Relaxed point defects in Tc23Pd15Ni6 (Pm)

Each is one defect in a periodic cell, named by the atoms that it adds and removes. Nearby atoms may have rearranged, and its site needn't be the most stable one. Unless it was free, the lattice is the bulk crystal's, which may come from another functional.

One Ni vacancy (Ni23Pd60Tc92), relaxed in r2SCAN:
175
Lattice="5.3891 -8.6806 0.0034 5.3891 8.6806 0.0034 -1.332 0 26.0548" pbc="T T T"
Pd 2.705 -4.34 0.717
Pd 2.705 0 0.718
Pd 8.094 0 0.721
Pd 2.705 4.34 0.717
Tc 5.4 -4.34 0.769
Tc 0.01 0 0.766
Tc 5.4 0 0.769
Tc 5.4 4.34 0.769
Tc 4.097 -6.51 1.572
Tc 1.313 -2.17 1.567
Tc 4.096 -2.17 1.572
Tc 6.702 -2.169 1.571
Tc 1.313 2.17 1.567
Tc 4.096 2.17 1.572
Tc 6.702 2.169 1.571
Tc 4.097 6.51 1.572
Tc 4.083 -4.34 3.07
Tc 6.712 -4.34 3.07
Tc 1.323 0 3.066
Tc 4.083 0 3.071
Tc 6.713 0 3.07
Tc 9.472 0 3.074
Tc 4.083 4.34 3.07
Tc 6.712 4.34 3.07
Tc 5.398 -6.511 3.837
Ni 2.703 -2.17 3.818
Tc 5.398 -2.17 3.837
Ni 8.092 -2.17 3.822
Ni 2.703 2.17 3.818
Tc 5.398 2.17 3.837
Ni 8.092 2.17 3.822
Tc 5.398 6.511 3.837
Tc 2.702 -4.34 5.384
Ni 5.397 -4.34 5.368
Ni 0.008 0 5.367
Tc 2.702 0 5.386
Ni 5.397 0 5.371
Tc 8.091 0 5.389
Tc 2.702 4.34 5.384
Ni 5.397 4.34 5.368
Tc 4.036 -6.511 6.131
Tc 1.37 -2.17 6.131
Tc 4.035 -2.169 6.13
Tc 6.759 -2.17 6.134
Tc 1.37 2.17 6.131
Tc 4.035 2.169 6.13
Tc 6.759 2.17 6.134
Tc 4.036 6.511 6.131
Tc 4.036 -4.341 7.652
Tc 6.752 -4.341 7.655
Tc 1.36 0 7.659
Tc 4.034 0 7.656
Tc 6.754 0 7.659
Tc 9.428 0 7.663
Tc 4.036 4.341 7.652
Tc 6.752 4.341 7.655
Ni 5.394 -6.511 8.41
Tc 2.7 -2.17 8.414
Ni 5.394 -2.171 8.41
Tc 8.089 -2.17 8.418
Tc 2.7 2.17 8.414
Ni 5.394 2.171 8.41
Tc 8.089 2.17 8.418
Ni 5.394 6.511 8.41
Ni 2.699 -4.34 9.946
Ni 2.699 4.34 9.946
Tc 5.393 -4.344 9.951
Tc 0.004 0 9.96
Ni 2.691 0 9.961
Tc 5.394 0 9.953
Ni 8.096 0 9.965
Tc 5.393 4.344 9.951
Tc 4.049 -6.51 10.698
Tc 1.349 -2.17 10.694
Tc 4.049 -2.172 10.696
Tc 6.738 -2.172 10.696
Tc 1.349 2.17 10.694
Tc 4.049 2.172 10.696
Tc 6.738 2.172 10.696
Tc 4.049 6.51 10.698
Tc 4.049 -4.343 12.23
Tc 6.734 -4.343 12.229
Tc 1.343 0 12.25
Tc 4.053 0 12.226
Tc 6.729 0 12.225
Tc 4.049 4.343 12.23
Tc 6.734 4.343 12.229
Tc 9.439 0 12.257
Tc 5.391 -6.507 12.999
Ni 2.698 -2.171 13.005
Tc 5.392 -2.174 12.984
Ni 8.084 -2.171 13.008
Ni 2.698 2.171 13.005
Tc 5.392 2.174 12.984
Ni 8.084 2.171 13.008
Tc 5.391 6.507 12.999
Tc 2.697 -4.341 14.532
Ni 5.391 -4.333 14.509
Tc 2.713 0 14.534
Ni 5.391 0 14.503
Tc 8.069 0 14.536
Tc 2.697 4.341 14.532
Ni 5.391 4.333 14.509
Tc 4.113 -6.531 15.247
Tc 4.113 6.531 15.247
Tc 1.281 -2.15 15.25
Tc 4.087 -2.176 15.272
Tc 6.695 -2.176 15.277
Tc 1.281 2.15 15.25
Tc 4.087 2.176 15.272
Tc 6.695 2.176 15.277
Tc 4.067 -4.349 16.745
Tc 6.712 -4.349 16.749
Tc 1.293 0 16.704
Tc 4.084 0 16.746
Tc 9.484 0 16.709
Tc 4.067 4.349 16.745
Tc 6.712 4.349 16.749
Tc 6.695 0 16.751
Pd 2.695 -2.167 17.632
Pd 8.083 -2.168 17.636
Pd 2.695 2.167 17.632
Pd 8.083 2.168 17.636
Pd 5.389 -6.513 17.665
Pd 5.389 -2.185 17.671
Pd 5.389 2.185 17.671
Pd 5.389 6.513 17.665
Pd 2.698 -4.34 19.177
Pd 5.39 -4.346 19.216
Pd 0 0 19.207
Pd 2.692 0 19.159
Pd 5.389 0 19.207
Pd 8.091 0 19.162
Pd 2.698 4.34 19.177
Pd 5.39 4.346 19.216
Pd 4.039 -6.513 20.178
Pd 1.354 -2.167 20.173
Pd 4.038 -2.17 20.177
Pd 6.743 -2.17 20.176
Pd 1.354 2.167 20.173
Pd 4.038 2.17 20.177
Pd 6.743 2.17 20.176
Pd 4.039 6.513 20.178
Pd 4.057 -4.341 21.743
Pd 6.757 -4.341 21.745
Pd 1.368 0 21.741
Pd 4.057 0 21.738
Pd 6.757 0 21.74
Pd 9.446 0 21.746
Pd 4.057 4.341 21.743
Pd 6.757 4.341 21.745
Pd 5.403 -6.511 22.704
Pd 2.71 -2.17 22.703
Pd 5.402 -2.17 22.702
Pd 8.098 -2.17 22.707
Pd 2.71 2.17 22.703
Pd 5.402 2.17 22.702
Pd 8.098 2.17 22.707
Pd 5.403 6.511 22.704
Pd 2.724 -4.34 24.292
Pd 5.407 -4.34 24.296
Pd 0.017 0 24.293
Pd 2.724 0 24.291
Pd 5.407 0 24.293
Pd 8.113 0 24.295
Pd 2.724 4.34 24.292
Pd 5.407 4.34 24.296
Pd 4.065 -6.51 25.232
Pd 1.372 -2.17 25.202
Pd 4.065 -2.17 25.231
Pd 6.761 -2.17 25.205
Pd 1.372 2.17 25.202
Pd 4.065 2.17 25.231
Pd 6.761 2.17 25.205
Pd 4.065 6.51 25.232
